Relaxed structures: Fm-3m Al(100) on Pm-3m SrMnO3(100)

4 cells of Al(100) on 1 of SrMnO3(100), with [01-1] along [011]; the film is strained by −4.8% and −4.8% in the plane and +5.3% along its normal. The learned potential PET-MAD placed the film on the substrate, for up to three pairs of terminations. DFT then relaxed up to 6 Å on each side of the interface, with the rest of the substrate held and the rest of the film rigid, and the same atoms of each slab alone.

The interface (24 Al, 12 Mn, 36 O and 12 Sr atoms), relaxed in r2SCAN+rVV10:
84
Lattice="5.358 0 0 0 5.358 0 0 0 48" pbc="T T F"
O 2.679 2.677 7.25
O 0.002 5.356 7.25
Sr 2.681 0.001 7.385
Sr 0.004 2.681 7.384
Mn 2.68 2.678 9.122
Mn 0.001 5.357 9.122
O 1.341 1.337 9.159
O 4.02 1.339 9.158
O 1.339 4.015 9.159
O 4.018 4.019 9.158
O 5.357 0 11.05
O 2.679 2.679 11.05
Sr 2.678 0.001 11.069
Sr 5.357 2.68 11.068
Mn 0 0 12.953
O 1.339 1.339 12.953
O 4.019 1.339 12.953
Mn 2.679 2.679 12.953
O 1.339 4.019 12.953
O 4.019 4.019 12.953
O 0 0 14.847
Sr 2.679 0 14.847
Sr 0 2.679 14.847
O 2.679 2.679 14.847
Mn 0 0 16.741
O 1.339 1.339 16.741
O 4.019 1.339 16.741
Mn 2.679 2.679 16.741
O 1.339 4.019 16.741
O 4.019 4.019 16.741
O 0 0 18.636
Sr 2.679 0 18.636
Sr 0 2.679 18.636
O 2.679 2.679 18.636
Mn 0 0 20.53
O 1.339 1.339 20.53
O 4.019 1.339 20.53
Mn 2.679 2.679 20.53
O 1.339 4.019 20.53
O 4.019 4.019 20.53
O 0 0 22.425
Sr 2.679 0 22.425
Sr 0 2.679 22.425
O 2.679 2.679 22.425
Mn 0 0 24.306
O 1.352 1.321 24.347
O 4.037 1.352 24.347
Mn 2.679 2.679 24.311
O 1.322 4.006 24.346
O 4.007 4.037 24.346
Sr 2.68 0.001 26.144
Sr 0.001 2.679 26.144
O 2.68 2.68 26.245
O 0.001 5.357 26.208
Mn 0.003 0 28.109
Mn 2.682 2.679 28.182
O 3.677 1.081 28.463
O 1.084 1.684 28.464
O 4.28 3.673 28.465
O 1.687 4.277 28.467
Al 3.721 1.03 30.246
Al 1.035 1.641 30.247
Al 4.331 3.717 30.249
Al 1.645 4.326 30.25
Al 0.01 0.005 32.32
Al 2.689 2.675 32.302
Al 0.011 2.684 32.454
Al 2.69 5.354 32.454
Al 1.37 1.322 34.46
Al 4.048 1.359 34.46
Al 1.333 4 34.461
Al 4.011 4.037 34.461
Al 0.011 0.001 36.55
Al 2.691 0.001 36.55
Al 0.011 2.68 36.55
Al 2.691 2.68 36.55
Al 1.349 1.338 38.651
Al 4.028 1.338 38.651
Al 1.349 4.017 38.651
Al 4.028 4.017 38.651
Al 0.01 2.677 40.752
Al 2.689 2.677 40.752
Al 0.01 5.356 40.752
Al 2.689 5.356 40.752

The slab of Pm-3m SrMnO3(100) alone (12 Mn, 36 O and 12 Sr atoms), relaxed in r2SCAN+rVV10:
60
Lattice="5.358 0 0 0 5.358 0 0 0 34.56" pbc="T T F"
O 2.679 2.677 6.829
O 0.002 5.356 6.829
Sr 2.681 0.001 6.963
Sr 0.004 2.681 6.963
O 1.341 1.337 8.738
O 4.02 1.339 8.736
Mn 2.68 2.678 8.701
O 1.339 4.015 8.738
O 4.018 4.019 8.737
Mn 0.001 5.357 8.701
Sr 2.678 0.001 10.648
O 5.357 0 10.629
O 2.679 2.679 10.629
Sr 5.357 2.68 10.647
Mn 0 0 12.532
O 1.339 1.339 12.532
O 4.019 1.339 12.532
Mn 2.679 2.679 12.532
O 1.339 4.019 12.532
O 4.019 4.019 12.532
O 0 0 14.426
Sr 2.679 0 14.426
Sr 0 2.679 14.426
O 2.679 2.679 14.426
Mn 0 0 16.32
O 1.339 1.339 16.32
O 4.019 1.339 16.32
Mn 2.679 2.679 16.32
O 1.339 4.019 16.32
O 4.019 4.019 16.32
O 0 0 18.215
Sr 2.679 0 18.215
Sr 0 2.679 18.215
O 2.679 2.679 18.215
Mn 0 0 20.109
O 1.339 1.339 20.109
O 4.019 1.339 20.109
Mn 2.679 2.679 20.109
O 1.339 4.019 20.109
O 4.019 4.019 20.109
O 0 0 22.003
Sr 2.679 0 22.003
Sr 0 2.679 22.003
O 2.679 2.679 22.003
Mn 0 0 23.861
O 1.341 1.337 23.885
O 4.02 1.342 23.885
Mn 2.679 2.679 23.861
O 1.337 4.016 23.885
O 4.016 4.021 23.884
O 5.357 0 25.768
O 2.678 2.68 25.768
Sr 2.679 0 25.856
Sr 0 2.679 25.856
Mn 0.001 0 27.558
Mn 2.68 2.679 27.558
O 1.339 1.343 27.664
O 4.018 1.337 27.664
O 1.338 4.022 27.664
O 4.017 4.016 27.665

The strained slab of Fm-3m Al(100) alone (24 Al atoms), relaxed in r2SCAN+rVV10:
24
Lattice="5.358 0 0 0 5.358 0 0 0 24" pbc="T T F"
Al 3.784 1.072 6.748
Al 1.104 1.607 6.747
Al 4.316 3.751 6.748
Al 1.637 4.286 6.748
Al 0.031 0 8.854
Al 2.71 2.679 8.854
Al 2.71 0 8.988
Al 0.031 2.679 8.988
Al 1.384 1.326 10.983
Al 4.063 1.353 10.983
Al 1.358 4.005 10.983
Al 4.037 4.032 10.983
Al 0.032 0.001 13.083
Al 2.711 0.001 13.083
Al 0.032 2.68 13.083
Al 2.711 2.68 13.083
Al 1.369 1.338 15.184
Al 4.048 1.338 15.184
Al 1.369 4.017 15.184
Al 4.048 4.017 15.184
Al 0.03 2.677 17.284
Al 2.709 2.677 17.284
Al 0.03 5.356 17.284
Al 2.709 5.356 17.284

The interface (24 Al, 12 Mn, 36 O and 12 Sr atoms), relaxed in r2SCAN+rVV10:
84
Lattice="5.358 0 0 0 5.358 0 0 0 48" pbc="T T F"
O 1.342 1.335 6.896
O 4.02 1.34 6.896
O 1.341 4.014 6.896
O 4.022 4.018 6.895
Mn 2.681 2.678 6.964
Mn 0.002 5.356 6.963
Sr 2.68 0.001 8.74
Sr 0.002 2.678 8.739
O 2.679 2.678 8.813
O 0.001 5.356 8.813
O 1.342 1.337 10.709
O 4.02 1.339 10.708
Mn 2.679 2.678 10.714
O 1.337 4.015 10.709
O 4.017 4.02 10.709
Mn 0.001 5.356 10.714
O 0 0 12.61
Sr 2.679 0 12.61
Sr 0 2.679 12.61
O 2.679 2.679 12.61
Mn 0 0 14.505
O 1.339 1.339 14.505
O 4.019 1.339 14.505
Mn 2.679 2.679 14.505
O 1.339 4.019 14.505
O 4.019 4.019 14.505
O 0 0 16.399
Sr 2.679 0 16.399
Sr 0 2.679 16.399
O 2.679 2.679 16.399
Mn 0 0 18.293
O 1.339 1.339 18.293
O 4.019 1.339 18.293
Mn 2.679 2.679 18.293
O 1.339 4.019 18.293
O 4.019 4.019 18.293
O 0 0 20.188
Sr 2.679 0 20.188
Sr 0 2.679 20.188
O 2.679 2.679 20.188
Mn 0 0 22.082
O 1.339 1.339 22.082
O 4.019 1.339 22.082
Mn 2.679 2.679 22.082
O 1.339 4.019 22.082
O 4.019 4.019 22.082
Sr 2.679 0 23.946
Sr 0 2.679 23.946
O 0 0 23.954
O 2.679 2.679 23.956
Mn 0.001 0 25.919
Mn 2.68 2.679 25.922
O 1.34 1.338 26.126
O 4.021 1.338 26.126
O 1.339 4.019 26.125
O 4.021 4.019 26.125
Sr 2.68 -0.001 27.784
Sr 0.001 2.679 27.784
O 2.683 2.679 28.62
O 0.003 5.356 28.612
Al 2.684 2.679 30.344
Al 0.003 5.355 30.337
Al 2.682 0 31.18
Al 0.004 2.676 31.18
Al 1.343 1.339 33.063
Al 4.022 1.338 33.062
Al 1.343 4.018 33.061
Al 4.022 4.017 33.061
Al 2.683 2.678 35.087
Al 0.004 5.357 35.089
Al 0.004 2.678 35.166
Al 2.683 5.357 35.166
Al 1.344 1.338 37.208
Al 4.023 1.338 37.208
Al 1.344 4.017 37.208
Al 4.023 4.017 37.208
Al 0.002 2.675 39.309
Al 2.681 2.675 39.309
Al 0.002 5.354 39.309
Al 2.681 5.354 39.309
Al 1.343 1.335 41.41
Al 4.022 1.335 41.41
Al 1.343 4.014 41.41
Al 4.022 4.014 41.41

The slab of Pm-3m SrMnO3(100) alone (12 Mn, 36 O and 12 Sr atoms), relaxed in r2SCAN+rVV10:
60
Lattice="5.358 0 0 0 5.358 0 0 0 34.56" pbc="T T F"
O 1.342 1.335 6.836
O 4.02 1.34 6.836
O 1.341 4.014 6.836
O 4.022 4.018 6.835
Mn 2.681 2.678 6.904
Mn 0.002 5.356 6.904
Sr 2.68 0.001 8.68
Sr 0.002 2.678 8.679
O 2.679 2.678 8.753
O 0.001 5.356 8.754
O 1.342 1.337 10.649
O 4.02 1.339 10.648
O 1.337 4.015 10.649
O 4.017 4.02 10.649
Mn 2.679 2.678 10.654
Mn 0.001 5.356 10.654
O 0 0 12.55
Sr 2.679 0 12.55
Sr 0 2.679 12.55
O 2.679 2.679 12.55
Mn 0 0 14.445
O 1.339 1.339 14.445
O 4.019 1.339 14.445
Mn 2.679 2.679 14.445
O 1.339 4.019 14.445
O 4.019 4.019 14.445
O 0 0 16.339
Sr 2.679 0 16.339
Sr 0 2.679 16.339
O 2.679 2.679 16.339
Mn 0 0 18.233
O 1.339 1.339 18.233
O 4.019 1.339 18.233
Mn 2.679 2.679 18.233
O 1.339 4.019 18.233
O 4.019 4.019 18.233
O 0 0 20.128
Sr 2.679 0 20.128
Sr 0 2.679 20.128
O 2.679 2.679 20.128
Mn 0 0 22.022
O 1.339 1.339 22.022
O 4.019 1.339 22.022
Mn 2.679 2.679 22.022
O 1.339 4.019 22.022
O 4.019 4.019 22.022
O -0.001 0.001 23.909
Sr 2.679 0.001 23.876
Sr 0 2.68 23.876
O 2.679 2.68 23.909
O 1.339 1.341 25.829
O 4.018 1.342 25.829
O 1.338 4.02 25.829
O 4.017 4.021 25.829
Mn 5.357 0.002 25.852
Mn 2.678 2.681 25.852
Sr 2.678 0.003 27.55
Sr 5.357 2.681 27.55
O 5.357 0.002 27.727
O 2.678 2.681 27.727
